Relaxed surfaces of Mg4HgSe5 (I-4m2)

Miller indices refer to the conventional cell with roughly a = 4.2 Å, c = 29.7 Å. A slab's termination, or an adsorbate's site, needn't be the most stable one. Unless it was free, the lattice is the bulk crystal's, which may come from another functional.

A (100) slab (5 Hg, 20 Mg and 25 Se atoms), relaxed in r2SCAN+rVV10:
50
Lattice="4.2314 0 0 0 29.6668 0 0 0 22.7828" pbc="T T F"
Se 0 28.101 6.821
Se 0 16.514 7.01
Se 0 4.487 7.053
Se 0 10.287 7.061
Se 0 22.305 7.061
Mg 2.116 26.981 7.541
Mg 2.116 3.279 7.558
Mg 2.116 9.085 7.583
Mg 2.116 21.106 7.591
Hg 2.116 15.211 7.707
Hg 0 29.439 9.082
Mg 0 5.789 9.243
Mg 0 11.668 9.19
Mg 0 17.79 9.226
Mg 0 23.675 9.205
Se 2.116 1.411 9.259
Se 2.116 7.256 9.325
Se 2.116 13.127 9.257
Se 2.116 19.258 9.313
Se 2.116 25.144 9.272
Mg 2.116 2.831 11.391
Se 0 4.321 11.391
Mg 2.116 8.774 11.391
Se 0 10.272 11.391
Hg 2.116 14.721 11.391
Se 0 16.365 11.391
Mg 2.116 20.766 11.391
Se 0 22.257 11.391
Mg 2.116 26.589 11.391
Se 0 28.031 11.391
Se 2.116 1.411 13.524
Mg 0 5.789 13.54
Se 2.116 7.256 13.458
Se 2.116 13.127 13.526
Se 2.116 19.258 13.469
Se 2.116 25.144 13.511
Mg 0 11.668 13.593
Mg 0 17.79 13.557
Mg 0 23.675 13.578
Hg 0 29.439 13.701
Hg 2.116 15.211 15.076
Mg 2.116 3.279 15.225
Mg 2.116 9.085 15.2
Mg 2.116 21.106 15.192
Mg 2.116 26.981 15.242
Se 0 4.487 15.73
Se 0 10.287 15.721
Se 0 22.305 15.721
Se 0 16.514 15.773
Se 0 28.101 15.962

A (1 1 10) slab (5 Hg, 20 Mg and 25 Se atoms), relaxed in r2SCAN+rVV10:
50
Lattice="5.9841 0 0 0 21.0675 0 0 0 22.9213" pbc="T T F"
Se 1.546 20.867 6.861
Se 1.386 4.153 7.065
Se 1.472 8.281 7.162
Se 1.471 12.466 7.188
Se 1.476 16.671 7.16
Hg 2.658 2.003 7.676
Mg 2.711 6.186 7.668
Mg 2.708 10.372 7.7
Mg 2.696 14.569 7.698
Mg 2.701 18.779 7.663
Hg 0.283 20.909 9.146
Mg 0.101 4.072 9.27
Mg 0.095 8.255 9.301
Mg 0.105 12.447 9.334
Mg 0.076 16.642 9.283
Se 4.627 18.765 9.276
Se 4.622 1.968 9.397
Se 4.576 6.158 9.365
Se 4.584 10.352 9.396
Se 4.584 14.538 9.378
Mg 3.097 1.947 11.449
Se 1.566 4.036 11.424
Mg 3.071 6.135 11.448
Se 1.562 16.58 11.414
Se 1.553 8.23 11.461
Mg 3.071 10.324 11.473
Se 1.566 12.423 11.497
Mg 3.097 14.513 11.472
Hg 3.115 18.763 11.461
Se 1.562 20.947 11.507
Se 4.584 1.921 13.544
Se 4.584 6.107 13.525
Se 4.622 14.491 13.524
Mg 0.105 4.012 13.588
Mg 0.095 8.204 13.62
Se 4.576 10.301 13.556
Se 4.627 18.762 13.645
Mg 0.076 20.884 13.638
Mg 0.101 12.387 13.652
Hg 0.283 16.618 13.775
Mg 2.696 1.89 15.223
Mg 2.708 6.087 15.221
Hg 2.658 14.456 15.246
Mg 2.711 10.273 15.253
Mg 2.701 18.747 15.258
Se 1.471 3.993 15.733
Se 1.472 8.178 15.76
Se 1.476 20.855 15.762
Se 1.386 12.306 15.856
Se 1.546 16.659 16.06
